Relaxed point defects in Zn5I2O12 (P312)

Each is one defect in a periodic cell, named by the atoms that it adds and removes. Nearby atoms may have rearranged, and its site needn't be the most stable one. Unless it was free, the lattice is the bulk crystal's, which may come from another functional.

I in place of one O atom (I9O47Zn20, charge -1), loosely relaxed in r2SCAN:
76
Lattice="-10.2113 0 0 -5.1056 -8.8432 0 -5.1056 0 9.0752" pbc="T T T"
Zn -12.282 -6.908 0.101
Zn -10.218 -2.966 0.054
I -8.485 -0.053 0.605
O -6.087 -7.582 1.249
O -8.359 -5.83 1.221
O -11.271 -4.388 1.222
O -3.441 -3.194 1.212
O -11.016 -1.484 1.222
O -5.691 -1.357 1.212
O -8.623 -8.743 1.251
O -10.828 -7.472 1.253
O -13.454 -5.761 1.264
O -6.075 -4.429 1.257
O -8.44 -3.21 1.281
Zn -2.653 -1.534 1.5
Zn -5.078 -6.036 1.723
Zn -10.163 -5.808 1.934
Zn -7.436 -1.705 2.044
I -10.144 -8.837 2.329
I -7.625 -4.528 2.313
I -12.779 -4.397 2.351
I -10.442 -0.072 2.502
O -4.261 -1.399 3.338
O -6.675 -0.076 3.269
O -9.446 -7.448 3.408
O -14.505 -7.255 3.399
O -6.816 -5.835 3.387
O -11.905 -5.739 3.382
O -9.234 -4.587 3.372
O -14.348 -4.418 3.389
O -6.888 -3.11 3.389
O -12.015 -3.016 3.361
O -9.364 -1.61 3.513
O -12.05 -0.022 3.484
Zn -12.837 -7.337 4.457
Zn -15.313 -5.852 4.504
Zn -5.123 -2.929 4.543
Zn -12.81 -1.518 4.505
Zn -10.226 -5.924 4.612
Zn -10.238 -2.99 4.593
Zn -7.77 -1.479 4.59
Zn -7.673 -7.359 4.688
O -11.131 -7.452 5.577
O -6.081 -1.365 5.59
O -16.028 -7.394 5.711
O -6.047 -4.441 5.708
O -13.487 -2.984 5.731
O -11.1 -1.331 5.741
O -3.591 -0.074 5.659
O -8.631 -0.032 5.726
O -8.487 -5.763 5.758
O -13.61 -5.684 5.777
O -11.133 -4.456 5.793
O -8.427 -3.036 5.763
I -10.339 -8.842 6.619
I -15.303 -8.832 6.756
I -12.762 -4.351 6.821
I -7.631 -4.396 6.762
Zn -15.183 -5.885 7.208
Zn -12.821 -1.382 7.25
Zn -10.234 -5.827 7.369
Zn -7.682 -1.493 7.401
O -9.52 -7.536 7.615
O -14.777 -1.45 7.585
O -11.805 -8.76 7.779
O -16.82 -8.699 7.791
O -17.02 -5.725 7.777
O -9.519 -1.372 7.848
O -14.462 -7.548 7.858
O -12.063 -5.715 7.896
O -9.126 -4.378 7.908
O -14.3 -4.291 7.889
O -6.819 -3.124 7.861
O -11.954 -3.037 7.883
Zn -12.764 -7.356 9.065
Zn -10.247 -2.97 9.074

I in place of one O atom (I9O47Zn20, charge +2, atomic moments summing to 0.8 μB), loosely relaxed in r2SCAN:
76
Lattice="-10.2113 0 0 -5.1056 -8.8432 0 -5.1056 0 9.0752" pbc="T T T"
Zn -10.14 -2.893 0.246
O -8.687 -8.719 1.079
O -11.068 -7.616 1.143
O -8.445 -5.792 1.057
O -3.264 -3.056 1.064
O -13.768 -8.77 1.177
O -5.955 -7.585 1.204
Zn -5.028 -5.981 1.221
O -13.397 -5.78 1.168
O -11.157 -4.352 1.152
O -8.385 -3.136 1.209
O -10.886 -1.339 1.229
O -6.101 -4.417 1.256
O -5.752 -1.449 1.284
Zn -10.272 -5.979 1.705
Zn -2.539 -1.376 1.7
Zn -7.621 -1.438 1.766
I -10.161 -8.82 2.24
I -7.74 -4.571 2.223
I -12.665 -4.357 2.213
I -15.271 -8.821 2.297
O -9.486 -7.347 3.249
O -4.017 -1.108 3.249
O -14.504 -7.391 3.302
O -6.993 -5.904 3.303
O -11.823 -5.793 3.265
O -9.276 -4.468 3.276
O -11.878 -2.937 3.318
O -9.247 -1.347 3.302
O -6.638 -0.101 3.32
O -6.877 -3.175 3.37
O -11.72 -0.037 3.351
I -4.904 -3.652 3.592
Zn -12.726 -7.355 4.437
Zn -7.774 -7.445 4.51
Zn -15.469 -6.106 4.463
Zn -10.222 -5.861 4.477
Zn -10.166 -2.901 4.493
Zn -12.705 -1.466 4.522
Zn -7.598 -1.464 4.564
O -13.582 -5.714 5.615
O -16.144 -7.468 5.716
O -10.951 -7.426 5.714
O -11.122 -4.503 5.74
O -8.407 -3.046 5.719
O -11.054 -1.383 5.719
O -8.619 -0.059 5.689
O -3.521 -0.067 5.748
O -8.606 -5.804 5.753
O -6.168 -4.639 5.811
O -13.4 -3.003 5.761
O -5.968 -1.322 5.756
Zn -15.329 -2.982 6.457
I -10.211 -0.009 6.727
I -10.215 -8.799 6.773
I -12.699 -4.476 6.755
I -7.763 -4.477 6.807
Zn -10.229 -5.927 7.227
Zn -15.399 -5.924 7.335
Zn -12.708 -1.509 7.358
Zn -7.679 -1.466 7.384
O -14.341 -4.326 7.746
O -16.833 -8.8 7.837
O -14.501 -7.533 7.767
O -12.067 -5.839 7.846
O -6.783 -3.142 7.775
O -14.624 -1.443 7.788
O -9.509 -1.351 7.826
O -11.733 -8.779 7.861
O -9.396 -7.557 7.886
O -17.244 -5.808 7.898
O -9.259 -4.364 7.895
O -11.929 -3.194 7.894
Zn -17.845 -7.418 9.034
Zn -12.807 -7.419 8.994
Zn -10.179 -2.875 9.024

I in place of one O atom (I9O47Zn20, charge +4, atomic moments summing to 0.8 μB), loosely relaxed in r2SCAN:
76
Lattice="-10.2113 0 0 -5.1056 -8.8432 0 -5.1056 0 9.0752" pbc="T T T"
Zn -10.185 -2.895 0.189
O -11.045 -7.536 1.096
O -13.361 -5.853 1.142
O -8.311 -5.803 1.118
O -8.7 -8.8 1.164
O -13.812 -8.721 1.187
O -6.007 -7.549 1.211
O -11.26 -4.339 1.205
O -8.428 -3.194 1.183
O -5.858 -1.363 1.23
O -10.889 -1.323 1.199
Zn -4.992 -5.998 1.327
O -3.764 -2.961 1.29
O -5.977 -4.296 1.448
Zn -10.184 -5.897 1.451
Zn -7.763 -1.443 1.736
Zn -2.477 -1.448 1.742
I -10.217 -8.703 2.23
I -15.314 -8.789 2.301
I -7.804 -4.527 2.341
I -12.613 -4.627 2.443
I -5.008 -3.001 2.759
O -9.4 -7.416 3.278
O -14.576 -7.321 3.301
O -11.723 -5.997 3.312
O -9.375 -4.528 3.286
O -11.885 -2.95 3.329
O -9.299 -1.297 3.306
O -4.15 -1.275 3.337
O -11.792 -0.064 3.337
O -6.645 -0.065 3.3
O -6.897 -5.796 3.362
O -7.129 -3.084 3.391
Zn -15.438 -5.984 4.542
Zn -10.154 -5.945 4.521
Zn -10.203 -2.911 4.517
Zn -7.677 -7.455 4.562
Zn -12.782 -7.388 4.58
Zn -12.662 -1.511 4.565
Zn -7.669 -1.45 4.568
O -13.625 -5.698 5.538
O -16.115 -7.449 5.724
O -10.948 -7.428 5.707
O -8.541 -5.814 5.726
O -11.137 -4.507 5.714
O -6.112 -4.543 5.702
O -13.45 -3.026 5.682
O -8.445 -3.037 5.745
O -5.989 -1.312 5.714
O -3.511 -0.086 5.73
O -8.613 -0.033 5.695
O -11.026 -1.368 5.761
Zn -15.322 -2.966 6.353
I -15.307 -8.817 6.745
I -12.727 -4.458 6.705
I -10.213 -8.802 6.756
I -7.713 -4.475 6.755
Zn -15.349 -5.911 7.341
Zn -10.241 -5.92 7.253
Zn -12.737 -1.453 7.347
Zn -7.639 -1.465 7.316
O -14.345 -4.308 7.721
O -11.724 -8.778 7.846
O -14.459 -7.515 7.792
O -17.184 -5.792 7.835
O -12.097 -5.812 7.807
O -6.782 -3.147 7.781
O -14.641 -1.453 7.761
O -16.812 -8.785 7.866
O -9.394 -7.555 7.857
O -9.2 -4.403 7.887
O -11.979 -3.163 7.854
O -9.446 -1.279 7.851
Zn -10.207 -2.866 8.645
Zn -12.764 -7.459 8.998
Zn -17.884 -7.389 8.973

I in place of one Zn atom (I9O48Zn19, charge +5), loosely relaxed in r2SCAN:
76
Lattice="-10.2113 0 0 -5.1056 -8.8432 0 -5.1056 0 9.0752" pbc="T T T"
Zn -5.134 -2.906 0.001
O -8.679 -8.776 1.212
O -11.036 -7.533 1.192
O -11.151 -4.42 1.17
O -6.093 -4.303 1.24
O -8.472 -3.047 1.189
O -11.013 -1.395 1.191
O -5.829 -1.348 1.191
O -13.857 -8.675 1.307
O -6.004 -7.545 1.264
O -13.43 -5.851 1.26
Zn -5.096 -5.897 1.277
O -8.249 -5.773 1.275
O -3.42 -3.25 1.268
Zn -2.665 -1.542 1.744
Zn -7.673 -1.366 1.743
Zn -10.1 -5.949 1.814
I -12.649 -4.48 2.243
I -7.662 -4.304 2.249
I -10.218 -8.84 2.266
I -10.325 -0.069 2.257
O -9.498 -7.409 3.326
O -9.212 -4.47 3.331
O -12.023 -3.06 3.322
O -9.406 -1.329 3.335
O -4.226 -1.344 3.314
O -6.713 -0.095 3.318
O -11.891 -5.783 3.362
O -6.91 -2.995 3.36
O -11.834 -0.071 3.367
O -14.525 -7.239 3.463
O -6.678 -5.905 3.463
O -14.551 -4.534 3.454
Zn -12.611 -7.464 4.535
Zn -7.816 -7.463 4.537
I -15.32 -5.89 4.538
Zn -10.212 -5.856 4.537
Zn -10.213 -2.948 4.54
Zn -5.108 -2.766 4.532
Zn -12.735 -1.5 4.538
Zn -7.689 -1.5 4.535
O -16.11 -7.243 5.609
O -13.749 -5.902 5.614
O -5.881 -4.533 5.621
O -10.928 -7.408 5.744
O -8.534 -5.786 5.712
O -11.216 -4.471 5.742
O -8.402 -3.062 5.747
O -13.517 -2.997 5.708
O -11.021 -1.328 5.737
O -8.594 -0.072 5.703
O -5.986 -1.344 5.757
O -3.502 -0.094 5.753
I -10.206 -8.84 6.805
I -7.778 -4.483 6.828
I -12.768 -4.307 6.822
I -10.101 -0.068 6.815
Zn -10.327 -5.946 7.26
Zn -7.55 -1.543 7.327
Zn -12.754 -1.367 7.326
O -16.78 -8.678 7.768
O -14.42 -7.544 7.807
O -17.207 -5.851 7.815
Zn -15.329 -5.898 7.814
O -12.179 -5.773 7.798
O -14.337 -4.302 7.829
O -6.794 -3.25 7.8
O -11.747 -8.775 7.856
O -9.391 -7.531 7.879
O -9.275 -4.418 7.901
O -11.956 -3.049 7.881
O -9.413 -1.394 7.88
O -14.596 -1.347 7.882
Zn -12.765 -7.46 9.074
Zn -17.873 -7.389 9.073
Zn -15.294 -2.905 9.07

I in place of one Zn atom (I9O48Zn19, charge +3), loosely relaxed in r2SCAN:
76
Lattice="-10.2113 0 0 -5.1056 -8.8432 0 -5.1056 0 9.0752" pbc="T T T"
O -13.718 -8.781 1.189
O -8.691 -8.761 1.22
O -5.897 -7.567 1.198
O -11.054 -7.498 1.186
O -13.511 -5.842 1.171
O -8.345 -5.787 1.223
O -11.258 -4.383 1.195
O -6.125 -4.336 1.224
O -3.386 -3.157 1.214
O -8.494 -3.134 1.229
O -10.894 -1.363 1.218
O -5.82 -1.326 1.208
Zn -2.554 -1.48 1.648
Zn -10.168 -5.86 1.809
Zn -5.157 -5.884 1.81
Zn -7.643 -1.522 1.824
I -12.737 -4.387 2.326
I -7.656 -4.42 2.296
I -10.257 -0.001 2.33
I -5.084 -0.038 2.332
O -14.565 -7.438 3.319
O -9.489 -7.42 3.321
O -11.92 -5.787 3.31
O -6.788 -5.776 3.342
O -14.356 -4.523 3.304
O -9.26 -4.503 3.346
O -11.995 -2.993 3.337
O -4.242 -1.373 3.349
O -9.341 -1.332 3.322
O -11.835 -0.054 3.343
O -6.699 -0.039 3.331
O -6.911 -3.005 3.358
Zn -7.664 -7.344 4.509
Zn -15.317 -5.918 4.535
Zn -10.207 -5.892 4.532
Zn -10.207 -2.968 4.534
Zn -5.105 -2.979 4.531
Zn -12.764 -1.467 4.516
Zn -12.758 -7.344 4.551
Zn -7.651 -1.465 4.551
O -16.069 -7.439 5.741
O -13.632 -5.779 5.72
O -11.161 -4.505 5.715
O -13.507 -3.007 5.703
O -8.42 -2.989 5.724
O -5.963 -1.373 5.718
O -11.072 -1.337 5.736
O -8.585 -0.049 5.72
O -3.507 -0.04 5.739
O -10.922 -7.419 5.751
O -8.501 -5.785 5.755
O -6.065 -4.517 5.755
I -7.681 -4.385 6.738
I -10.166 -0.002 6.733
I -5.122 -0.041 6.733
I -12.763 -4.423 6.767
Zn -12.777 -1.529 7.247
Zn -15.264 -5.885 7.26
Zn -10.248 -5.859 7.257
Zn -7.655 -1.476 7.426
O -11.726 -8.757 7.844
O -12.073 -5.79 7.84
O -14.293 -4.337 7.839
O -6.821 -3.153 7.849
O -11.921 -3.138 7.831
O -9.525 -1.363 7.845
O -16.909 -8.789 7.87
O -14.524 -7.568 7.865
O -9.355 -7.492 7.888
O -17.126 -5.834 7.887
O -9.164 -4.375 7.865
O -14.599 -1.326 7.862
I -17.873 -7.372 9.071
Zn -12.764 -7.335 9.073
Zn -15.283 -2.97 9.071
Zn -10.245 -2.97 9.072

I in place of one Zn atom (I9O48Zn19, charge +4, atomic moments summing to 0.9 μB), loosely relaxed in r2SCAN:
76
Lattice="-10.2113 0 0 -5.1056 -8.8432 0 -5.1056 0 9.0752" pbc="T T T"
Zn -10.194 -2.903 0.005
O -8.68 -8.776 1.213
O -11.029 -7.533 1.195
Zn -5.099 -5.894 1.205
O -8.285 -5.778 1.249
O -11.177 -4.411 1.174
O -6.096 -4.306 1.233
O -3.411 -3.222 1.244
O -8.473 -3.071 1.198
O -10.988 -1.378 1.201
O -5.826 -1.351 1.195
O -13.839 -8.699 1.274
O -5.996 -7.543 1.257
O -13.438 -5.849 1.255
Zn -2.637 -1.527 1.748
Zn -7.671 -1.391 1.749
Zn -10.131 -5.931 1.836
I -12.682 -4.466 2.256
I -7.662 -4.339 2.262
I -10.292 -0.046 2.275
I -5.113 0.001 2.27
O -9.496 -7.413 3.33
O -9.23 -4.472 3.331
O -12.017 -3.045 3.32
O -9.391 -1.34 3.337
O -4.224 -1.342 3.318
O -6.711 -0.097 3.32
O -14.525 -7.316 3.439
O -6.737 -5.868 3.431
O -11.897 -5.784 3.355
O -14.482 -4.497 3.424
O -6.91 -3.002 3.354
O -11.829 -0.069 3.36
Zn -12.613 -7.465 4.535
Zn -7.813 -7.465 4.539
I -15.319 -5.892 4.537
Zn -10.212 -5.854 4.536
Zn -10.211 -2.945 4.537
Zn -5.109 -2.762 4.534
Zn -12.73 -1.503 4.537
Zn -7.695 -1.503 4.537
O -16.113 -7.317 5.633
O -13.688 -5.867 5.644
O -5.942 -4.496 5.643
O -10.93 -7.411 5.741
O -8.529 -5.785 5.72
O -11.195 -4.473 5.743
O -13.516 -3.002 5.718
O -8.409 -3.047 5.749
O -11.034 -1.34 5.735
O -8.6 -0.068 5.711
O -5.99 -1.343 5.755
O -3.506 -0.098 5.752
I -10.21 -8.841 6.801
I -7.741 -4.466 6.816
I -12.764 -4.341 6.81
I -10.136 -0.046 6.797
Zn -10.298 -5.931 7.239
Zn -7.577 -1.528 7.327
Zn -12.757 -1.392 7.322
O -16.799 -8.702 7.8
O -14.43 -7.543 7.814
O -17.2 -5.849 7.82
O -12.143 -5.778 7.825
O -14.331 -4.306 7.837
O -6.801 -3.221 7.826
O -11.748 -8.775 7.857
O -9.397 -7.532 7.877
Zn -15.327 -5.895 7.874
O -9.248 -4.411 7.897
O -11.955 -3.071 7.873
O -9.439 -1.378 7.87
O -14.602 -1.349 7.878
Zn -17.872 -7.399 9.074
Zn -12.767 -7.449 9.074
Zn -10.233 -2.902 9.067
